Relaxed structures from a DFT study of an N vacancy near the interface of Al2O3 on GaN(0001)

They can include metastable forms and reference structures, such as a clean host or a free molecule. Learned potentials proposed many of the starting structures, and made any amorphous part.

A periodic cell (Al52Ga75H4N74O79, charge +2, net moment 1 μB), relaxed in HSE06:
284
Lattice="11.4785 0 0 -0.4415 11.47 0 -0.3313 -0.3754 23.6772" pbc="T T T"
N 8.745 2.472 0.131
N 2.531 4.019 0.081
N 10.956 4.801 0.149
N 7.862 5.512 0.052
N 0.801 10.101 0.063
N 6.541 0.185 0.246
N 0.338 1.705 0.21
N 4.751 6.277 0.192
N 6.963 8.57 0.162
N 3.901 9.368 0.2
N 1.682 7.075 0.276
N 10.042 7.85 0.312
N 9.16 10.916 0.284
Ga 5.163 1.497 0.682
Ga 2.161 2.21 0.708
Ga 7.356 3.755 0.688
Ga 10.478 3.024 0.792
Ga 4.313 4.479 0.762
Ga 1.23 5.255 0.816
Ga 9.574 6.021 0.818
Ga 6.559 6.766 0.785
Ga 3.479 7.582 0.838
Ga 5.666 9.841 0.832
Ga 2.551 10.64 0.756
Ga 10.969 11.355 0.812
Ga 8.3 0.746 0.863
Ga 0.341 8.37 0.852
Ga 8.683 9.109 0.89
N 5.183 1.463 2.674
N 2.109 2.222 2.684
N 10.498 2.992 2.743
N 7.393 3.748 2.691
N 4.303 4.506 2.727
N 6.529 6.804 2.748
N 2.54 10.642 2.723
N 8.285 0.713 2.791
N 1.225 5.278 2.762
N 9.607 6.032 2.77
N 3.434 7.577 2.776
N 0.349 8.347 2.789
N 8.718 9.112 2.816
N 5.645 9.873 2.771
N 10.95 11.396 2.756
Ga 3.429 0.959 3.345
Ga 5.637 3.234 3.341
Ga 6.504 0.204 3.368
Ga 0.35 1.719 3.368
Ga 8.722 2.504 3.382
Ga 2.546 3.993 3.369
Ga 10.937 4.769 3.397
Ga 7.838 5.517 3.374
Ga 4.762 6.287 3.365
Ga 1.669 7.059 3.401
Ga 10.048 7.821 3.394
Ga 6.952 8.587 3.409
Ga 3.869 9.375 3.373
Ga 0.792 10.132 3.403
Ga 9.173 10.903 3.404
N 6.51 0.203 5.322
N 3.416 0.964 5.312
N 0.338 1.718 5.337
N 8.733 2.492 5.347
N 5.635 3.247 5.309
N 2.53 4.005 5.34
N 7.844 5.535 5.336
N 4.753 6.304 5.33
N 3.864 9.374 5.331
N 10.934 4.77 5.362
N 1.656 7.058 5.361
N 10.047 7.822 5.353
N 6.956 8.605 5.357
N 0.774 10.126 5.354
N 9.17 10.899 5.357
Ga 5.183 1.468 5.944
Ga 4.306 4.515 5.936
Ga 3.43 7.587 5.938
Ga 11.375 -0.062 5.981
Ga 8.276 0.702 5.964
Ga 2.095 2.224 5.981
Ga 10.498 2.988 5.99
Ga 7.396 3.757 5.962
Ga 1.212 5.275 5.985
Ga 9.603 6.041 5.984
Ga 6.524 6.814 5.955
Ga 0.327 8.34 5.965
Ga 8.731 9.108 5.975
Ga 5.632 9.893 5.955
Ga 2.542 10.652 5.952
N -0.098 -0.076 7.944
N 8.276 0.695 7.926
N 5.169 1.472 7.898
N 7.396 3.762 7.923
N 4.291 4.528 7.897
N 6.525 6.833 7.911
N 3.414 7.595 7.912
N 0.326 8.327 7.937
N 8.744 9.103 7.934
N 5.626 9.909 7.911
N 2.531 10.655 7.902
N 2.081 2.236 7.964
N 10.508 2.989 7.973
N 1.199 5.29 7.993
N 9.603 6.036 7.956
Ga 8.722 2.475 8.543
Ga 5.619 3.248 8.509
Ga 4.756 6.315 8.482
Ga 1.661 7.085 8.478
Ga 6.957 8.637 8.522
Ga 3.861 9.394 8.51
Ga 0.787 10.106 8.543
Ga 6.498 0.228 8.565
Ga 3.421 0.955 8.551
Ga 0.324 1.685 8.611
Ga 2.547 4.019 8.559
Ga 10.901 4.775 8.62
Ga 7.827 5.549 8.563
Ga 10.046 7.814 8.592
Ga 9.164 10.893 8.562
N 5.602 3.265 10.45
N 4.738 6.336 10.415
N 6.46 0.284 10.532
N 3.392 0.953 10.513
N 8.729 2.484 10.485
N 7.79 5.557 10.533
N 6.944 8.685 10.464
N 3.839 9.397 10.453
N 0.819 10.029 10.485
N 9.17 10.889 10.517
N 0.315 1.631 10.629
N 2.553 4.05 10.564
O 1.684 7.086 10.553
N 10.059 7.785 10.555
N 10.886 4.78 10.668
Ga 7.372 3.738 11.046
Ga 2.098 2.225 11.114
Ga 4.368 4.574 11.077
Ga 6.48 6.888 11.07
Ga 3.536 7.645 11.088
Ga 8.718 9.121 11.107
Ga 5.607 9.961 11.093
Ga 2.53 10.635 11.137
Ga 8.262 0.701 11.182
Ga 5.11 1.544 11.188
Ga 10.453 2.929 11.17
Ga 1.198 5.254 11.188
Ga -0.542 11.232 11.194
Ga 9.5 6.064 11.305
Ga 0.245 8.383 11.325
H 8.317 0.649 12.727
O 6.461 7.372 12.85
O 7.278 3.324 12.857
O 4.797 4.784 12.912
O 3.809 7.54 12.894
O 8.95 8.899 12.932
O 5.23 10.048 12.892
O -0.252 10.287 12.864
O 4.644 2.001 12.998
O 1.899 2.412 12.962
O 2.491 10.779 13.019
O 10.363 2.828 13.107
O 8.958 6.125 13.136
O 0.208 7.721 13.106
Al 8.018 7.616 13.682
Al 5.62 3.327 13.77
Al 5.23 8.456 13.829
Al 0.425 2.41 13.936
Al 8.661 2.887 13.919
Al 4.074 6.08 13.869
Al 0.857 6.317 13.901
Al 4.046 10.956 14.025
Al 10.433 9.067 14.085
Al 1.019 10.875 14.082
Al 3.091 2.264 14.336
O 0.202 0.73 14.436
O 2.44 6.035 14.637
O 8.659 1.343 14.834
O -0.266 5.305 14.766
Al 9.374 5.754 14.89
O 6.901 8.614 14.857
O 5.56 0.511 15.005
O 4.179 3.551 15.01
O 4.228 9.465 15.005
O 3.154 0.616 15.123
O 8.982 4.052 15.147
O 4.993 6.873 15.11
O 9.592 7.645 15.093
O 6.714 2.98 15.207
O 0.61 9.55 15.202
O 9.416 10.248 15.201
Al 10.146 0.49 15.316
O 1.473 2.791 15.334
Al 7.029 1.172 15.618
O 7.508 5.967 15.646
Al 7.933 9.623 15.922
Al 6.459 7.322 16.147
Al 7.479 4.244 16.279
Al 2.544 6.52 16.382
Al 4.539 0.844 16.532
O 7.226 11.066 16.54
Al -0.079 5.242 16.561
O 10.63 1.551 16.674
Al 4.342 3.94 16.737
O 0.807 6.747 16.674
Al 4.099 9.203 16.703
O 2.665 8.222 16.775
Al 0.939 8.851 16.831
Al 0.844 2.222 16.882
O 9.778 5.843 16.919
Al 9.55 7.608 17.078
O 7.922 8.279 17.079
O 6.185 1.453 17.225
O 3.816 2.349 17.316
O 5.932 4.504 17.364
O 3.197 5.208 17.352
O 5.332 8.073 17.376
O 10.716 8.891 17.424
O 0.24 3.789 17.497
O 4.031 10.78 17.508
O 8.578 3.806 17.718
Al 9.621 2.425 17.897
Al 7.169 0.341 18.068
O 1.602 1.435 18.246
O 1.519 9.781 18.424
O 8.619 1.127 18.581
Al 9.079 5.327 18.706
Al 3.34 2.313 19.046
O 9.658 7.16 18.977
Al 5.07 7.686 19.088
Al 10.335 9.391 19.087
Al 1.603 -0.072 19.215
Al 5.895 4.636 19.201
O 5.967 10.804 19.283
O -0.585 11.085 19.266
O 10.617 2.246 19.367
Al 0.34 3.552 19.438
O 2.173 3.701 19.396
Al 2.919 5.352 19.378
O 4.639 6.008 19.378
O 1.628 6.647 19.405
O 3.742 8.822 19.433
O 8.735 10.133 19.384
Al 4.152 10.646 19.417
O 10.701 4.97 19.479
O 3.44 0.567 19.632
Al 1.926 8.447 19.647
Al 9.911 0.548 19.669
O 4.841 3.262 19.686
O 7.546 5.169 19.693
Al -0.244 6.686 19.841
Al 7.167 9.673 19.878
O 6.5 8.104 19.953
O 0.08 8.505 20.076
O 1.606 -0.315 21.132
O 0.533 3.647 21.325
O 3.045 5.173 21.309
O 9.343 0.673 21.383
O 6.752 2.105 21.35
O 4 10.605 21.358
O 3.404 2.288 21.531
O 5.807 4.792 21.533
O 2.027 8.628 21.469
Al 5.259 2.953 21.573
O 8.973 3.87 21.599
O 10.771 6.338 21.578
O 7.279 9.758 21.643
Al 3.18 0.448 21.691
Al 7.606 5.14 21.66
O 8.022 6.928 21.731
O 4.831 7.641 21.745
O 10.052 9.285 21.778
Al 0.482 9.587 21.801
Al 8.353 2.159 21.931
Al 2.248 3.663 21.864
Al 6.634 8.08 21.905
Al 10.606 4.543 21.951
Al 4.481 5.903 22.015
Al 3.653 8.989 22.024
Al 8.788 10.508 22.14
Al 9.621 7.55 22.167
H 6.245 -0.223 22.905
H -0.02 1.314 22.869
H 1.35 6.728 22.935
N 3.095 0.525 23.66
N 5.263 2.879 23.657

A periodic cell (Al52Ga75H4N74O79, charge +1), relaxed in HSE06:
284
Lattice="11.4785 0 0 -0.4415 11.47 0 -0.3313 -0.3754 23.6772" pbc="T T T"
N 8.744 2.472 0.129
N 2.53 4.017 0.075
N 10.955 4.801 0.141
N 7.862 5.512 0.05
N 0.799 10.1 0.057
N 6.54 0.185 0.245
N 0.337 1.704 0.206
N 4.751 6.277 0.19
N 6.963 8.569 0.16
N 3.902 9.369 0.198
N 1.683 7.074 0.27
N 10.041 7.85 0.308
N 9.158 10.915 0.28
Ga 5.161 1.496 0.681
Ga 2.16 2.209 0.706
Ga 7.355 3.755 0.687
Ga 10.477 3.025 0.788
Ga 4.311 4.479 0.759
Ga 1.229 5.253 0.81
Ga 9.574 6.02 0.815
Ga 6.559 6.765 0.785
Ga 3.479 7.582 0.835
Ga 0.34 8.369 0.848
Ga 5.666 9.841 0.833
Ga 2.549 10.639 0.754
Ga 10.967 11.353 0.808
Ga 8.299 0.745 0.861
Ga 8.683 9.108 0.888
N 5.181 1.461 2.672
N 2.107 2.22 2.68
N 10.497 2.99 2.738
N 7.391 3.746 2.689
N 4.301 4.503 2.723
N 6.528 6.801 2.746
N 2.539 10.64 2.719
N 8.284 0.71 2.788
N 1.224 5.276 2.754
N 9.607 6.03 2.765
N 3.433 7.575 2.771
N 0.348 8.344 2.783
N 8.717 9.11 2.813
N 5.644 9.87 2.77
N 10.948 11.393 2.751
Ga 3.427 0.957 3.347
Ga 5.635 3.233 3.343
Ga 6.503 0.202 3.37
Ga 0.349 1.716 3.369
Ga 8.722 2.502 3.383
Ga 2.544 3.991 3.37
Ga 10.937 4.767 3.397
Ga 7.837 5.514 3.376
Ga 4.76 6.285 3.367
Ga 1.668 7.056 3.4
Ga 10.048 7.818 3.395
Ga 6.951 8.584 3.41
Ga 3.867 9.372 3.375
Ga 0.79 10.129 3.403
Ga 9.172 10.901 3.405
N 6.508 0.199 5.321
N 3.413 0.96 5.311
N 0.337 1.714 5.333
N 8.731 2.488 5.344
N 5.631 3.244 5.308
N 2.528 4.001 5.333
N 7.843 5.531 5.333
N 4.75 6.3 5.327
N 10.047 7.817 5.349
N 3.861 9.37 5.329
N 0.773 10.121 5.349
N 10.934 4.766 5.354
N 1.655 7.054 5.352
N 6.955 8.6 5.355
N 9.169 10.894 5.354
Ga 5.18 1.465 5.948
Ga 4.299 4.511 5.943
Ga 3.425 7.581 5.946
Ga 11.375 -0.067 5.984
Ga 8.276 0.698 5.966
Ga 2.092 2.223 5.987
Ga 10.498 2.986 5.995
Ga 7.393 3.753 5.965
Ga 1.211 5.273 5.995
Ga 9.605 6.033 5.989
Ga 6.521 6.809 5.958
Ga 0.329 8.333 5.972
Ga 8.732 9.103 5.976
Ga 5.629 9.888 5.958
Ga 2.538 10.647 5.957
N -0.098 -0.084 7.942
N 8.274 0.688 7.924
N 5.167 1.469 7.898
N 7.391 3.755 7.921
N 4.282 4.522 7.897
N 9.605 6.026 7.95
N 6.523 6.827 7.908
N 3.411 7.589 7.91
N 0.328 8.32 7.932
N 8.745 9.097 7.929
N 5.625 9.904 7.91
N 2.528 10.649 7.903
N 2.078 2.232 7.961
N 10.507 2.983 7.965
N 1.197 5.288 7.978
Ga 8.722 2.471 8.544
Ga 5.61 3.248 8.515
Ga 4.751 6.309 8.488
Ga 1.657 7.073 8.518
Ga 6.957 8.63 8.521
Ga 3.858 9.385 8.516
Ga 6.496 0.224 8.567
Ga 3.415 0.951 8.554
Ga 0.322 1.679 8.613
Ga 2.531 4.023 8.59
Ga 10.913 4.77 8.649
Ga 7.83 5.543 8.564
Ga 10.049 7.803 8.589
Ga 0.783 10.095 8.556
Ga 9.166 10.887 8.565
N 4.736 6.33 10.416
N 6.458 0.279 10.531
N 3.39 0.942 10.513
N 8.721 2.471 10.484
N 5.595 3.265 10.454
N 7.79 5.551 10.529
O 1.695 7.125 10.518
N 10.063 7.77 10.544
N 6.949 8.678 10.459
N 3.843 9.393 10.455
N 0.812 10.017 10.495
N 9.172 10.881 10.515
N 0.311 1.62 10.623
N 2.533 4.041 10.563
N 10.894 4.759 10.642
Ga 7.369 3.734 11.042
Ga 2.095 2.224 11.102
Ga 4.338 4.568 11.082
Ga 6.479 6.88 11.069
Ga 3.515 7.634 11.083
Ga 8.73 9.106 11.101
Ga 5.608 9.952 11.088
Ga 2.526 10.624 11.143
Ga 8.263 0.691 11.182
Ga 5.104 1.543 11.186
Ga 10.453 2.933 11.153
Ga -0.54 11.225 11.207
Ga 9.521 6.036 11.288
Ga 0.272 8.331 11.312
Ga 1.194 5.201 11.435
H 8.311 0.641 12.727
O 6.485 7.378 12.841
O 7.282 3.336 12.858
O 4.781 4.793 12.919
O 3.819 7.547 12.888
O 8.971 8.91 12.925
O 5.247 10.044 12.89
O -0.246 10.353 12.892
O 4.647 2.011 12.999
O 1.903 2.369 12.959
O 2.505 10.784 13.025
O 10.366 2.828 13.103
O 8.976 6.13 13.126
O 0.198 7.766 13.127
Al 0.887 6.218 13.721
Al 8.041 7.626 13.673
Al 5.62 3.345 13.767
Al 5.242 8.442 13.819
Al 0.432 2.425 13.933
Al 8.67 2.898 13.915
Al 4.037 6.09 13.879
Al 4.062 10.945 14.014
Al 10.48 9.06 14.061
Al 1.035 10.905 14.104
Al 3.098 2.266 14.326
O 0.218 0.76 14.483
O 2.423 6.063 14.673
O 8.663 1.353 14.832
O -0.249 5.366 14.793
O 6.914 8.62 14.85
Al 9.405 5.766 14.872
O 5.56 0.514 14.998
O 4.182 3.55 15.013
O 4.242 9.463 14.999
O 3.151 0.625 15.131
O 8.993 4.065 15.143
O 5.012 6.881 15.087
O 9.583 7.654 15.096
O 6.718 2.989 15.205
O 0.626 9.577 15.222
O 9.429 10.254 15.195
Al 10.15 0.495 15.318
O 1.479 2.822 15.331
Al 7.031 1.18 15.608
O 7.512 5.972 15.653
Al 7.948 9.628 15.908
Al 6.464 7.33 16.132
Al 7.487 4.256 16.271
Al 2.501 6.527 16.397
Al 4.534 0.847 16.521
O 7.232 11.07 16.531
Al -0.079 5.271 16.57
O 10.618 1.56 16.685
Al 4.334 3.95 16.734
Al 4.099 9.2 16.691
O 0.792 6.765 16.803
O 2.664 8.228 16.779
Al 0.934 8.851 16.837
Al 0.835 2.233 16.867
O 9.769 5.853 16.943
Al 9.551 7.622 17.061
O 7.923 8.294 17.082
O 6.182 1.452 17.218
O 3.817 2.354 17.317
O 5.927 4.505 17.362
O 3.191 5.217 17.366
O 5.333 8.073 17.369
O 10.705 8.912 17.424
O 0.237 3.8 17.5
O 4.029 10.779 17.501
O 8.572 3.811 17.72
Al 9.611 2.429 17.901
Al 7.168 0.339 18.056
O 1.593 1.44 18.238
O 1.523 9.785 18.434
O 8.61 1.129 18.587
Al 9.08 5.343 18.697
Al 3.337 2.315 19.04
O 9.665 7.187 18.994
Al 5.072 7.686 19.078
Al 10.32 9.376 19.093
Al 1.594 -0.069 19.208
Al 5.897 4.637 19.191
O 5.962 10.806 19.276
O -0.592 11.078 19.273
O 10.61 2.25 19.372
Al 0.336 3.555 19.427
O 2.173 3.7 19.403
Al 2.923 5.353 19.373
O 4.645 6.01 19.384
O 1.64 6.648 19.443
O 3.747 8.821 19.437
O 8.728 10.139 19.395
Al 4.146 10.648 19.403
O 10.695 4.976 19.488
O 3.436 0.57 19.627
Al 9.906 0.546 19.666
O 4.841 3.265 19.688
O 7.546 5.176 19.69
Al 1.931 8.449 19.65
Al -0.235 6.692 19.84
Al 7.158 9.677 19.876
O 6.497 8.105 19.953
O 0.087 8.513 20.084
O 1.603 -0.308 21.131
O 0.532 3.646 21.322
O 3.052 5.166 21.311
O 9.341 0.675 21.384
O 6.75 2.105 21.351
O 4.002 10.61 21.354
O 3.406 2.286 21.531
O 5.81 4.791 21.537
O 2.032 8.637 21.472
Al 5.258 2.955 21.57
O 8.97 3.871 21.597
O 10.774 6.342 21.58
O 7.269 9.762 21.643
Al 3.179 0.448 21.686
Al 7.606 5.141 21.655
O 8.021 6.929 21.73
O 4.832 7.643 21.749
O 10.045 9.285 21.774
Al 0.481 9.589 21.792
Al 8.352 2.16 21.928
Al 2.247 3.661 21.856
Al 10.605 4.545 21.941
Al 6.633 8.081 21.903
Al 4.483 5.903 22.012
Al 3.657 8.994 22.021
Al 8.782 10.508 22.134
Al 9.621 7.55 22.162
H 6.243 -0.224 22.903
H -0.02 1.312 22.864
H 1.351 6.728 22.929
N 3.095 0.523 23.657
N 5.262 2.878 23.656

A periodic cell (Al52Ga75H4N74O79, net moment 1 μB), relaxed in HSE06:
284
Lattice="11.4785 0 0 -0.4415 11.47 0 -0.3313 -0.3754 23.6772" pbc="T T T"
N 7.856 5.497 0.041
N 0.79 10.087 0.039
N 8.735 2.453 0.114
N 2.523 4.003 0.078
N 10.95 4.783 0.119
N 6.534 0.169 0.239
N 0.332 1.683 0.192
N 4.745 6.266 0.166
N 6.958 8.555 0.154
N 3.901 9.364 0.187
N 1.679 7.061 0.254
N 10.041 7.832 0.291
N 9.151 10.887 0.283
Ga 5.156 1.482 0.674
Ga 2.153 2.191 0.697
Ga 7.351 3.738 0.673
Ga 4.309 4.47 0.746
Ga 2.541 10.625 0.743
Ga 10.47 3.005 0.765
Ga 1.219 5.24 0.796
Ga 9.571 6.003 0.797
Ga 6.551 6.75 0.771
Ga 3.477 7.572 0.816
Ga 0.337 8.356 0.833
Ga 5.663 9.825 0.832
Ga 10.961 11.334 0.8
Ga 8.295 0.727 0.853
Ga 8.68 9.082 0.885
N 5.179 1.439 2.665
N 2.106 2.193 2.666
N 10.493 2.963 2.715
N 7.389 3.727 2.675
N 4.304 4.489 2.708
N 1.219 5.256 2.739
N 9.601 6.014 2.747
N 6.521 6.785 2.733
N 2.535 10.616 2.71
N 10.947 11.367 2.742
N 8.281 0.685 2.78
N 3.43 7.559 2.753
N 0.346 8.327 2.767
N 8.715 9.086 2.809
N 5.641 9.849 2.769
Ga 3.427 0.93 3.341
Ga 5.633 3.213 3.332
Ga 2.547 3.967 3.344
Ga 6.5 0.18 3.371
Ga 0.347 1.692 3.354
Ga 8.717 2.479 3.368
Ga 10.926 4.742 3.37
Ga 7.83 5.497 3.361
Ga 4.754 6.271 3.359
Ga 1.666 7.039 3.384
Ga 10.051 7.799 3.389
Ga 6.95 8.563 3.412
Ga 3.862 9.35 3.377
Ga 0.79 10.106 3.404
Ga 9.172 10.878 3.402
N 6.507 0.171 5.321
N 3.418 0.924 5.3
N 0.339 1.681 5.311
N 8.725 2.459 5.323
N 5.634 3.219 5.294
N 2.541 3.963 5.297
N 10.914 4.734 5.318
N 7.832 5.514 5.315
N 4.744 6.287 5.315
N 1.652 7.026 5.332
N 10.056 7.8 5.34
N 3.857 9.34 5.331
N 0.779 10.092 5.349
N 6.96 8.579 5.357
N 9.177 10.87 5.35
Ga 5.178 1.442 5.949
Ga 4.305 4.495 5.925
Ga 1.206 5.227 5.929
Ga 11.384 -0.095 5.991
Ga 8.278 0.67 5.962
Ga 2.097 2.188 5.965
Ga 10.495 2.948 5.968
Ga 7.396 3.733 5.951
Ga 9.597 6.018 5.963
Ga 6.512 6.788 5.963
Ga 3.41 7.553 5.96
Ga 0.34 8.304 5.986
Ga 8.741 9.08 5.984
Ga 5.625 9.858 5.967
Ga 2.54 10.62 5.977
N -0.076 -0.113 7.947
N 8.282 0.656 7.915
N 5.168 1.451 7.897
N 2.089 2.183 7.925
N 10.499 2.925 7.926
N 7.403 3.74 7.901
N 4.3 4.516 7.87
N 1.18 5.179 7.872
N 9.59 6.021 7.914
N 6.509 6.81 7.912
N 3.376 7.556 7.925
N 8.767 9.074 7.937
N 5.618 9.867 7.915
N 2.532 10.623 7.924
N 0.355 8.286 7.95
Ga 8.72 2.443 8.535
Ga 5.622 3.24 8.503
Ga 2.559 3.963 8.52
Ga 4.732 6.306 8.52
Ga 1.624 6.942 8.546
Ga 6.974 8.61 8.525
Ga 6.5 0.196 8.555
Ga 3.417 0.929 8.582
Ga 0.341 1.658 8.621
Ga 10.874 4.724 8.55
Ga 7.824 5.532 8.561
Ga 10.078 7.776 8.606
Ga 3.845 9.349 8.553
Ga 0.795 10.068 8.607
Ga 9.19 10.87 8.577
N 5.617 3.292 10.428
N 4.693 6.383 10.45
N 6.485 0.264 10.501
N 3.391 0.968 10.538
N 8.729 2.467 10.47
N 2.577 4.022 10.48
N 10.846 4.748 10.519
N 7.791 5.563 10.525
N 7.009 8.673 10.457
N 3.857 9.413 10.49
N 9.224 10.889 10.524
N 0.342 1.645 10.62
N 10.16 7.758 10.567
N 0.824 10.036 10.568
Ga 1.2 5.337 10.868
Ga 7.385 3.739 11.048
Ga 10.469 2.941 11.128
Ga 4.35 4.589 11.073
Ga 6.473 6.894 11.086
Ga 8.813 9.106 11.096
Ga 5.65 9.935 11.066
Ga 8.282 0.682 11.164
Ga 5.147 1.549 11.16
Ga 2.108 2.263 11.194
Ga 3.391 7.678 11.196
Ga 2.547 10.658 11.211
Ga 9.535 6.035 11.268
Ga 0.477 8.25 11.318
Ga -0.505 11.278 11.29
H 8.33 0.646 12.703
O 1.073 5.119 12.738
O 6.607 7.4 12.849
O 4.817 1.949 12.933
O 7.321 3.388 12.871
O 4.773 4.788 12.918
O 3.942 7.533 12.943
O 9.091 8.981 12.928
O 5.363 10.005 12.883
O 1.848 2.537 13.034
O 10.396 3.037 13.06
O 9.046 6.147 13.132
O -0.224 10.726 13.087
O 2.578 10.864 13.103
O 0.227 7.892 13.219
Al 5.607 3.317 13.739
Al 0.508 3.662 13.748
Al 8.168 7.686 13.67
Al 5.338 8.398 13.831
Al 8.731 2.92 13.874
Al 4.064 6.077 13.937
Al 0.859 6.402 13.921
Al 4.193 10.894 13.931
Al 10.583 9.236 14.072
Al 1.144 11.172 14.315
Al 2.818 2.447 14.54
O 8.652 1.348 14.742
O 2.445 6.189 14.745
O -0.271 5.243 14.791
Al 9.348 5.748 14.912
O 6.985 8.629 14.864
O 5.52 0.491 15.01
O 4.12 3.613 15.004
O 4.284 9.438 14.984
O 5.104 6.86 15.095
O 9.638 7.633 15.107
O 0.411 0.82 15.153
O 3.017 0.797 15.234
O 6.653 2.993 15.225
O 8.982 4.031 15.175
O 0.721 9.672 15.249
O 9.456 10.265 15.217
O 1.329 3.192 15.347
Al 10.144 0.525 15.359
Al 7.019 1.187 15.582
O 7.544 5.952 15.678
Al 7.982 9.648 15.945
Al 6.522 7.332 16.143
Al 7.471 4.231 16.289
Al 4.49 0.858 16.495
Al 2.438 6.496 16.495
O 7.259 11.102 16.543
Al 0.622 1.988 16.625
Al -0.134 5.052 16.599
Al 4.358 3.971 16.733
Al 4.08 9.168 16.668
O 10.329 1.449 16.836
O 2.592 8.225 16.832
O 9.759 5.819 16.946
O 0.766 6.484 16.873
Al 0.986 9.113 16.889
Al 9.628 7.602 17.021
O 7.985 8.286 17.091
O 6.149 1.441 17.198
O 3.821 2.382 17.293
O 5.932 4.524 17.38
O 3.242 5.226 17.415
O 5.339 8.073 17.363
O 10.779 8.892 17.436
O -0.011 3.559 17.511
O 3.971 10.766 17.459
O 8.514 3.824 17.769
Al 9.566 2.461 18.025
Al 7.147 0.367 18.065
O 1.501 1.401 18.111
O 1.552 9.86 18.477
O 8.497 1.184 18.749
Al 9.072 5.355 18.692
Al 3.308 2.334 18.981
O 9.7 7.206 18.989
Al 5.067 7.689 19.073
Al 10.277 9.315 19.11
Al 1.529 -0.011 19.202
Al 5.895 4.646 19.206
O 5.906 10.799 19.244
O -0.633 11.029 19.306
Al 0.311 3.469 19.383
O 2.135 3.684 19.351
Al 2.928 5.329 19.371
O 4.648 6.021 19.426
O 3.738 8.821 19.424
O 8.685 10.12 19.368
Al 4.085 10.661 19.355
O 10.56 2.2 19.503
O 10.707 4.955 19.463
O 1.669 6.65 19.457
O 3.387 0.612 19.599
Al 9.857 0.506 19.681
O 4.808 3.283 19.68
O 7.543 5.204 19.707
Al 1.934 8.453 19.653
Al -0.201 6.666 19.815
O 6.491 8.107 19.949
Al 7.111 9.696 19.872
O 0.104 8.504 20.08
O 1.575 -0.278 21.135
O 6.729 2.099 21.35
O 0.537 3.625 21.311
O 3.045 5.139 21.301
O 3.97 10.626 21.32
O 9.314 0.632 21.413
O 3.401 2.287 21.549
O 5.805 4.78 21.532
O 2.031 8.657 21.47
Al 5.237 2.948 21.561
O 8.959 3.857 21.589
O 10.776 6.321 21.557
O 7.238 9.762 21.64
Al 3.158 0.458 21.675
Al 7.602 5.132 21.651
O 8.016 6.924 21.73
O 4.823 7.648 21.745
O 10.026 9.265 21.748
Al 0.471 9.598 21.767
Al 8.34 2.136 21.905
Al 2.234 3.646 21.864
Al 10.605 4.52 21.909
Al 6.627 8.073 21.893
Al 4.476 5.9 21.98
Al 3.657 9.009 22.008
Al 9.624 7.528 22.143
Al 8.762 10.478 22.142
H 6.24 -0.24 22.898
H -0.022 1.284 22.85
H 1.343 6.714 22.914
N 3.089 0.51 23.651
N 5.256 2.865 23.653
